Relaxed surfaces of Zr3O (Cmc21)

Miller indices refer to the conventional cell with roughly a = 3.2 Å, b = 16.9 Å, c = 5.2 Å. A slab's termination, or an adsorbate's site, needn't be the most stable one. Unless it was free, the lattice is the bulk crystal's, which may come from another functional.

A (061) slab (20 O and 60 Zr atoms), relaxed in PBEsol with the first 18 atoms held:
80
Lattice="6.4271 0 0 -1.6068 17.5573 0 0 0 27.3659" pbc="T T F"
O 0 11.724 12.446
O 3.214 11.724 12.446
Zr 1.607 3.814 13.495
Zr 4.82 3.814 13.495
Zr 0 9.672 13.476
Zr 3.214 9.672 13.476
Zr 1.607 15.492 13.511
Zr 4.82 15.492 13.511
O 1.607 8.106 13.701
O 4.82 8.106 13.701
Zr 0 6.53 13.844
Zr 3.214 6.53 13.844
Zr 1.607 0.679 13.875
Zr 4.82 0.679 13.875
Zr 1.607 12.371 13.89
Zr 4.82 12.371 13.89
O 0 16.214 14.92
O 3.214 16.214 14.92
O 0.001 2.647 7.769
Zr 0.003 0.729 8.509
Zr 1.62 6.526 8.649
Zr 4.808 6.524 8.647
O -0.017 16.718 8.619
O 3.234 16.719 8.621
Zr 0.005 12.393 8.698
Zr 3.206 12.393 8.695
Zr 3.217 0.678 8.866
Zr 1.557 3.437 8.906
Zr 4.871 3.437 8.904
Zr -0.004 9.202 8.961
Zr 3.215 9.195 8.957
Zr 1.605 15.172 9.006
Zr 4.82 15.206 9.016
O -0.002 7.245 9.979
O 3.215 7.25 9.994
Zr 0 5.195 10.986
Zr 3.213 5.222 11.016
Zr 1.606 10.988 10.986
Zr 4.821 10.989 10.981
Zr -0.002 16.882 11.044
Zr 3.222 16.881 11.045
O 1.618 3.632 11.207
O 4.809 3.632 11.21
Zr -0.001 2.058 11.314
Zr 3.213 2.096 11.431
Zr 1.602 7.9 11.421
Zr 4.824 7.9 11.425
Zr 0 13.716 11.356
Zr 3.214 13.715 11.354
Zr 0.002 14.185 15.935
Zr 3.212 14.186 15.936
Zr -0.002 2.413 16.022
Zr 3.219 2.415 16.018
Zr 1.605 8.282 15.982
Zr 4.818 8.312 15.961
O 1.607 12.616 16.157
O 4.821 12.617 16.171
Zr 0.005 11.027 16.321
Zr 3.209 11.029 16.323
Zr 1.608 5.141 16.354
Zr 4.825 5.175 16.404
Zr 1.607 16.883 16.367
Zr 4.821 16.877 16.369
O 1.609 3.08 17.4
O 4.822 3.079 17.408
Zr 1.608 1.06 18.398
Zr 4.822 1.059 18.397
Zr 1.605 12.813 18.391
Zr 4.82 12.847 18.387
Zr -0.015 6.903 18.482
Zr 3.242 6.907 18.479
Zr 1.617 9.69 18.605
Zr 0.011 3.798 18.72
Zr 3.206 3.801 18.718
Zr 0.001 15.491 18.683
Zr 3.215 15.493 18.684
Zr 4.833 9.65 18.793
O 1.607 17.067 18.803
O 4.823 17.067 18.801
O 4.828 7.729 19.515

A (061) slab (10 O and 30 Zr atoms), relaxed in PBEsol with the first 16 atoms held:
40
Lattice="3.2136 0 0 -1.6068 17.5573 0 0 0 26.336" pbc="T T F"
O 0 2.743 11.416
Zr 0 0.692 12.446
Zr 1.607 6.511 12.481
Zr 0 12.391 12.465
O 0 16.683 12.671
Zr 0 9.256 12.845
Zr 1.607 15.107 12.814
Zr 1.607 3.39 12.86
O 0 7.234 13.89
Zr 0 5.182 14.92
Zr 0 16.881 14.939
Zr 1.607 11.002 14.954
O 1.607 3.616 15.145
Zr 0 2.04 15.287
Zr 1.607 7.88 15.333
Zr 0 13.746 15.318
O 0 7.738 7.558
Zr 0 15.076 7.608
Zr 0 3.401 7.667
Zr 1.607 9.25 7.691
Zr 0 0.203 7.916
Zr 1.607 6.217 7.959
Zr 0 12.046 7.95
O 1.607 15.816 8.954
Zr 1.607 2.003 9.95
Zr 0 7.915 10.008
Zr 1.607 13.792 9.986
O 0 12.216 10.214
Zr 0 4.731 10.318
Zr 1.607 10.651 10.337
Zr 0 16.483 10.387
O 0 11.654 16.349
Zr 0 9.633 17.333
Zr 1.607 3.856 17.378
Zr 1.607 0.607 17.684
Zr 0 6.507 17.662
Zr 1.607 12.372 17.653
Zr 1.607 15.457 17.66
O 1.607 8.087 17.755
O 0 16.322 18.638

A (131) slab (10 O and 30 Zr atoms), relaxed in PBEsol with the first 16 atoms held:
40
Lattice="6.0503 0 0 2.5603 9.4038 0 0 0 26.2416" pbc="T T F"
Zr 5.341 8.558 10.936
Zr 3.647 2.309 10.955
Zr 4.497 5.462 10.962
O 2.574 4.304 11.17
Zr 5.819 0.056 11.38
Zr 6.659 3.218 11.384
Zr 7.523 6.308 11.369
O 5.599 6.866 12.405
Zr 1.94 1.126 13.408
Zr 2.791 4.279 13.414
Zr 3.634 7.375 13.388
O 0.867 3.122 13.622
Zr 4.952 2.035 13.836
Zr 5.816 5.126 13.822
Zr 6.672 8.277 13.833
O 3.892 5.684 14.858
O 2.911 9.2 7.804
Zr 4.498 0.198 8.475
O 4.297 5.459 8.577
Zr 5.262 3.402 8.689
Zr 6.229 6.516 8.693
Zr 1.417 1.195 8.887
Zr 3.243 7.441 8.887
Zr 2.337 4.409 8.976
O 7.372 8.026 9.944
Zr 1.93 6.197 15.848
Zr 2.777 9.347 15.844
Zr 1.108 3.117 15.881
O 5.24 1.958 16.052
Zr 3.256 0.857 16.288
Zr 4.148 3.947 16.282
Zr 4.942 7.094 16.336
O 2.186 4.489 17.302
Zr 5.43 1.805 18.234
Zr 7.154 8.184 18.222
Zr 6.308 5.024 18.275
Zr 2.5 2.754 18.611
Zr 4.146 9.058 18.572
O 3.5 0.752 18.707
Zr 3.224 5.885 18.675

A (021) slab (12 O and 36 Zr atoms), relaxed in PBEsol with the first 18 atoms held:
48
Lattice="6.4271 0 0 -1.6068 9.901 0 0 0 28.157" pbc="T T F"
O 1.607 1.088 11.886
O 4.82 1.088 11.886
Zr 0 2.557 12.473
Zr 3.214 2.557 12.473
O 0 4.848 12.606
O 3.214 4.848 12.606
Zr 0 7.122 12.711
Zr 3.214 7.122 12.711
Zr 1.607 0.126 13.949
Zr 4.82 0.126 13.949
Zr 1.607 4.687 14.18
Zr 4.82 4.687 14.18
Zr 1.607 7.581 15.411
Zr 4.82 7.581 15.411
Zr 0 2.305 15.607
Zr 3.214 2.305 15.607
O 1.607 3.742 16.271
O 4.82 3.742 16.271
O -0.002 8.703 7.748
Zr 0.051 0.036 8.196
Zr 3.156 0.044 8.19
O -0.049 2.206 8.319
O 3.259 2.213 8.32
Zr 0.003 4.279 8.446
Zr 3.212 4.299 8.449
Zr 0.004 7.41 9.442
Zr 3.209 7.388 9.61
Zr 1.607 1.951 9.832
Zr 4.818 2.004 9.881
Zr 1.614 4.963 10.97
Zr 4.813 4.975 10.97
Zr 1.598 9.495 11.222
Zr 4.829 9.491 11.224
Zr 0.003 5.228 16.871
Zr 3.21 5.228 16.871
O -0.03 7.506 16.999
O 3.244 7.511 17
Zr 0.007 9.772 17.14
Zr 3.209 9.778 17.129
Zr 1.609 2.752 18.277
Zr 4.818 2.805 18.303
Zr 1.609 7.364 18.522
Zr 4.818 7.334 18.654
Zr 3.228 0.442 19.609
Zr -0.012 0.486 19.601
Zr -0.015 4.862 19.874
Zr 3.226 4.867 19.877
O 4.822 6.033 20.347

A (041) slab (8 O and 24 Zr atoms), relaxed in PBEsol with the first 12 atoms held:
32
Lattice="3.2136 0 0 -1.6068 13.2991 0 0 0 27.1925" pbc="T T F"
O 0 3.616 11.416
Zr 1.607 11.552 11.823
Zr 0 1.408 12.046
O 0 13.127 11.976
Zr 1.607 3.983 12.954
Zr 1.607 7.12 13.162
Zr 0 9.749 14.03
Zr 0 12.9 14.24
O 0 7.568 14.681
Zr 0 2.204 15.088
O 1.607 3.78 15.241
Zr 0 5.36 15.311
Zr 0 1.68 7.688
Zr 0 4.93 7.871
O 1.607 12.959 8.212
O 0 9.274 8.547
Zr 1.607 7.684 8.684
Zr 1.607 10.83 8.773
Zr 0 13.247 9.733
Zr 1.607 3.179 9.848
Zr 0 5.8 10.72
Zr 0 9.004 10.945
Zr 1.607 7.929 16.248
Zr 1.607 11.026 16.459
Zr 1.607 0.388 17.252
Zr 1.607 3.55 17.484
O 0 11.453 17.937
Zr 0 6.124 18.315
Zr 0 9.284 18.562
O 1.607 7.673 18.659
Zr 1.607 11.983 19.35
Zr 0 1.738 19.435

A (111) slab (8 O and 24 Zr atoms), relaxed in PBEsol with the first 14 atoms held:
32
Lattice="6.0503 0 0 0.8534 8.5793 0 0 0 25.0113" pbc="T T F"
Zr 5.816 4.97 10.337
O 0.867 2.992 10.719
Zr 1.94 1.019 11.083
Zr 4.952 2.012 11.234
O 3.892 5.8 11.17
Zr 1.927 6.569 11.967
Zr 4.966 7.56 12.135
Zr 1.084 3.61 12.877
Zr 4.109 4.537 13.026
O 5.21 2.56 13.407
Zr 0.234 0.587 13.772
Zr 3.245 1.58 13.923
O 2.185 5.368 13.859
Zr 6.27 6.137 14.655
Zr 4.531 4.413 7.743
Zr 1.501 5.236 7.829
O 2.644 3.342 7.905
O 5.709 6.201 8.368
Zr 3.585 1.456 8.546
Zr 0.619 2.475 8.582
Zr 3.674 6.897 9.228
Zr 6.614 8.001 9.366
Zr 2.794 4.021 10.258
Zr 3.214 7.126 14.81
Zr 5.415 3.193 15.612
Zr 2.417 4.132 15.742
O 3.464 2.132 16.175
Zr 4.622 0.145 16.344
Zr 1.602 1.05 16.443
O 6.416 4.897 16.612
Zr 4.568 5.929 17.152
Zr 1.517 6.663 17.317

A (001) slab (12 O and 36 Zr atoms), relaxed in PBEsol with the first 18 atoms held:
48
Lattice="6.4271 0 0 -1.6068 8.4706 0 0 0 30.3788" pbc="T T F"
O 1.607 2.813 12.626
O 4.82 2.813 12.626
Zr 1.607 0.922 13.893
Zr 4.82 0.922 13.893
Zr 0 3.766 13.889
Zr 3.214 3.766 13.889
Zr 1.607 6.543 13.877
Zr 4.82 6.543 13.877
O 0 5.657 15.189
O 3.214 5.657 15.189
Zr 0 1.928 16.441
Zr 3.214 1.928 16.441
Zr 1.607 4.705 16.453
Zr 4.82 4.705 16.453
Zr 0 7.548 16.457
Zr 3.214 7.548 16.457
O 1.607 2.813 17.753
O 4.82 2.813 17.753
O 1.606 2.756 7.838
Zr 1.603 0.933 8.757
Zr 0.064 3.768 8.785
Zr 3.148 3.762 8.788
Zr 1.617 6.506 8.805
Zr 4.815 6.5 8.76
Zr 4.818 0.839 8.929
O 3.236 5.649 10.091
O -0.021 5.664 10.09
Zr 0.015 1.942 11.296
Zr 3.199 1.946 11.295
Zr 1.602 4.711 11.317
Zr 4.824 4.693 11.317
Zr 3.207 7.53 11.303
Zr 0.01 7.558 11.27
Zr 0 3.79 19.019
Zr 3.214 3.792 19.022
Zr 1.604 6.567 19.001
Zr 4.824 6.595 19.009
Zr 1.61 0.955 19.065
Zr 4.816 0.975 19.091
O -0.023 5.673 20.242
O 3.238 5.681 20.242
Zr 1.608 4.82 21.489
Zr 0.005 7.544 21.523
Zr 3.21 7.548 21.498
Zr -0.023 1.982 21.56
Zr 3.228 1.995 21.56
Zr 4.818 4.732 21.591
O 4.821 2.918 22.514

A (010) slab (4 O and 12 Zr atoms), relaxed in PBEsol:
16
Lattice="3.2136 0 0 0 5.1263 0 0 0 30.0961" pbc="T T F"
Zr 0 1.262 7.567
Zr 1.607 3.785 8.518
O 0 0.03 9.367
Zr 1.607 1.296 10.351
Zr 0 3.854 11.281
O 1.607 2.592 12.236
Zr 0 1.272 13.121
Zr 1.607 3.851 14.126
Zr 1.607 1.287 15.971
Zr 0 3.835 16.975
O 1.607 0.029 17.86
Zr 0 1.29 18.815
Zr 1.607 3.859 19.746
O 0 2.593 20.729
Zr 1.607 1.222 21.578
Zr 0 3.826 22.529

A (151) slab (10 O and 30 Zr atoms), relaxed in PBEsol with the first 13 atoms held:
40
Lattice="6.0503 0 0 -1.7831 10.8667 0 0 0 24.9758" pbc="T T F"
Zr 3.179 8.359 11.023
Zr 0.997 10.648 11.109
Zr 5.819 0.56 11.745
Zr 3.647 2.851 11.839
O 1.255 8.669 12.158
Zr 0.609 3.639 12.462
O 2.574 4.746 12.499
Zr 4.497 5.921 12.557
Zr 1.472 6.653 13.146
Zr -0.71 8.943 13.231
Zr 2.329 9.721 13.867
Zr 1.94 1.145 13.962
O -0.451 6.963 14.281
Zr 3.35 4.19 7.7
Zr 0.926 6.165 7.782
O -0.044 8.141 8.126
O 0.305 1.082 8.24
Zr 3.999 7.03 8.297
Zr 1.857 9.167 8.5
Zr 4.444 1.444 8.907
Zr -1.123 10.003 8.873
Zr 1.496 2.27 9.415
Zr -0.699 4.583 9.749
O 3.025 10.382 10.014
Zr 2.301 5.34 10.34
O 4.252 6.468 10.408
Zr 0.141 7.613 10.482
Zr 4.959 1.917 14.566
O 0.867 3.049 14.581
Zr 2.773 4.218 14.649
Zr -0.26 4.925 15.26
Zr 3.684 7.249 15.404
Zr 0.745 7.972 15.906
Zr -1.53 10.361 16.001
O 3.778 5.233 16.391
Zr 3.301 0.221 16.539
Zr 1.095 2.436 16.688
O 5.197 1.28 16.908
Zr 4.173 3.221 17.177
Zr 1.842 5.357 17.316

A (130) slab (8 O and 24 Zr atoms), relaxed in PBEsol with the first 11 atoms held:
32
Lattice="5.1263 0 0 0 9.7461 0 0 0 25.2466" pbc="T T F"
Zr 1.283 1.596 11.215
Zr 1.279 4.862 11.225
Zr 1.267 8.071 11.202
O 0.016 3.24 12.15
O 2.579 6.506 12.161
Zr 3.83 1.675 13.109
Zr 3.842 4.884 13.086
Zr 3.846 8.15 13.096
Zr 1.283 0.007 14.008
Zr 1.279 3.273 14.018
Zr 1.267 6.481 13.995
Zr 3.838 4.781 7.584
Zr 3.927 8.108 7.621
Zr 3.881 1.607 7.66
Zr 1.299 3.226 8.45
Zr 1.305 6.459 8.508
Zr 1.306 9.709 8.488
O 5.126 4.847 9.341
O 2.612 8.092 9.352
Zr 3.825 3.255 10.33
Zr 3.85 6.453 10.301
Zr 3.849 9.727 10.323
O 0.024 1.652 14.995
O 2.577 4.916 14.982
Zr 3.875 6.62 15.769
Zr 3.826 0.11 15.998
Zr 3.876 3.311 15.961
Zr 1.338 4.912 16.746
Zr 1.264 8.23 16.744
Zr 1.302 1.73 16.803
O 0.256 0.079 17.49
O 2.386 3.334 17.526

A (132) slab (12 O and 36 Zr atoms), relaxed in PBEsol with the first 16 atoms held:
48
Lattice="8.2211 0 0 3.7685 8.988 0 0 0 25.0724" pbc="T T F"
Zr 1.704 2.826 11.284
Zr 2.968 5.775 11.277
Zr 4.226 8.788 11.286
O 3.778 3.652 11.602
O 9.145 6.668 11.609
Zr 4.568 1.539 11.903
Zr 5.822 4.555 11.907
Zr 7.071 7.51 11.883
Zr 7.413 2.156 13.172
Zr 8.677 5.105 13.165
Zr 9.935 8.118 13.175
O 1.266 2.982 13.491
O 6.633 5.998 13.498
Zr 2.056 0.869 13.792
Zr 3.31 3.885 13.795
Zr 4.558 6.84 13.771
Zr 5.464 1.151 7.726
Zr 6.699 4.205 7.667
O 8.826 5.003 7.682
Zr 7.875 7.08 7.674
O 5.981 7.992 7.999
Zr 3.942 8.687 8.055
Zr 9.427 2.88 8.215
Zr 2.538 5.867 8.245
Zr 2.897 0.521 9.369
Zr 4.152 3.47 9.363
Zr 5.463 6.396 9.403
O 3.431 7.349 9.707
O 6.252 4.314 9.786
Zr 7.088 2.226 9.958
Zr 8.325 5.196 10.045
Zr 9.558 8.156 9.981
Zr 4.893 1.488 15.067
Zr 6.187 4.43 15.065
Zr 7.411 7.429 15.105
O 7.01 2.321 15.316
O 4.141 5.309 15.396
Zr 7.766 0.168 15.709
Zr 9.083 3.179 15.707
Zr 10.308 6.204 15.685
Zr 2.469 0.796 16.811
Zr 3.62 3.815 16.928
Zr 4.975 6.763 16.88
O 9.78 4.645 17.111
O 4.352 1.759 17.411
Zr 6.455 2.452 17.375
Zr 9.028 8.57 17.386
Zr 7.845 5.403 17.469

A (100) slab (14 O and 42 Zr atoms), relaxed in PBEsol:
56
Lattice="5.1263 0 0 0 16.9411 0 0 0 24.6407" pbc="T T F"
Zr 1.441 3.773 7.646
O 2.564 5.607 7.587
Zr 3.675 7.403 7.641
Zr 1.112 9.538 7.641
O 0.001 11.334 7.587
Zr 4.005 13.169 7.646
Zr 3.89 1.61 7.658
Zr 1.327 15.332 7.658
O 0.044 2.773 9.026
O 2.607 14.168 9.026
Zr 3.853 4.614 9.08
Zr 1.2 6.502 9.085
Zr 3.763 10.439 9.085
Zr 1.29 12.327 9.08
Zr 1.357 0.911 9.21
Zr 3.921 16.03 9.21
Zr 3.856 1.93 10.739
Zr 1.301 3.757 10.735
O 2.549 5.639 10.717
Zr 3.761 7.535 10.682
Zr 1.198 9.407 10.682
O 5.112 11.302 10.717
Zr 3.864 13.184 10.735
Zr 1.293 15.011 10.739
Zr 1.297 0.904 12.32
O 0.032 2.815 12.32
Zr 3.848 4.715 12.32
Zr 1.221 6.547 12.32
Zr 3.784 10.394 12.32
Zr 1.284 12.226 12.32
O 2.595 14.126 12.32
Zr 3.86 16.037 12.32
Zr 3.856 1.93 13.902
Zr 1.301 3.757 13.905
O 2.549 5.639 13.923
O 5.112 11.302 13.923
Zr 3.864 13.184 13.905
Zr 1.293 15.011 13.902
Zr 3.761 7.535 13.958
Zr 1.198 9.407 13.958
Zr 1.357 0.911 15.431
Zr 3.921 16.03 15.431
O 0.044 2.773 15.615
Zr 3.853 4.614 15.561
Zr 1.2 6.502 15.556
Zr 3.763 10.439 15.556
Zr 1.29 12.327 15.561
O 2.607 14.168 15.615
Zr 3.89 1.61 16.983
Zr 1.441 3.773 16.995
Zr 3.675 7.403 16.999
Zr 1.112 9.538 16.999
Zr 4.005 13.169 16.995
Zr 1.327 15.332 16.983
O 2.564 5.607 17.053
O 0.001 11.334 17.053

A (190) slab (14 O and 42 Zr atoms), relaxed in PBEsol:
56
Lattice="5.1263 0 0 0 16.7593 0 0 0 24.8235" pbc="T T F"
Zr 1.234 4.32 7.636
O 0.055 8.314 7.588
Zr 1.223 10.058 7.645
O 2.54 14.008 7.588
Zr 1.423 15.78 7.622
Zr 3.778 1.197 7.687
Zr 4.001 6.585 7.655
Zr 3.684 12.249 7.656
O 0.081 5.507 9.081
Zr 1.398 7.355 9.12
Zr 3.871 9.301 9.145
O 2.531 11.134 9.109
Zr 1.207 13.017 9.081
Zr 3.873 14.998 9.066
Zr 1.215 1.841 9.185
Zr 3.77 3.716 9.279
Zr 1.24 10.199 10.707
Zr 3.813 0.967 10.833
O 0.001 2.803 10.826
Zr 1.304 4.658 10.788
Zr 3.931 6.552 10.807
O 2.605 8.392 10.772
Zr 3.768 12.165 10.796
Zr 1.304 15.797 10.765
O 0.045 0.032 12.394
Zr 1.302 1.889 12.405
Zr 3.865 3.779 12.419
O 2.608 5.636 12.43
Zr 1.293 7.472 12.371
Zr 3.803 9.403 12.433
Zr 1.24 13.024 12.39
Zr 3.856 14.955 12.452
Zr 3.867 1.01 14.036
O 2.564 2.865 13.998
Zr 1.249 4.701 13.99
Zr 1.205 10.262 14.027
Zr 1.368 15.875 14.017
Zr 3.867 6.63 14.059
Zr 3.803 12.228 14.117
O 0.042 14.035 14.052
Zr 1.207 1.952 15.544
Zr 3.779 3.826 15.639
O 2.644 0.161 15.742
Zr 3.77 9.41 15.743
O 5.094 11.293 15.714
Zr 1.308 13.126 15.679
Zr 3.961 15.072 15.704
Zr 1.31 7.429 15.758
Zr 1.215 4.471 17.136
Zr 3.797 1.348 17.188
Zr 3.986 6.647 17.202
O 5.103 8.419 17.235
Zr 1.121 10.178 17.167
Zr 3.786 12.369 17.179
O 2.618 14.113 17.236
Zr 1.438 15.842 17.169
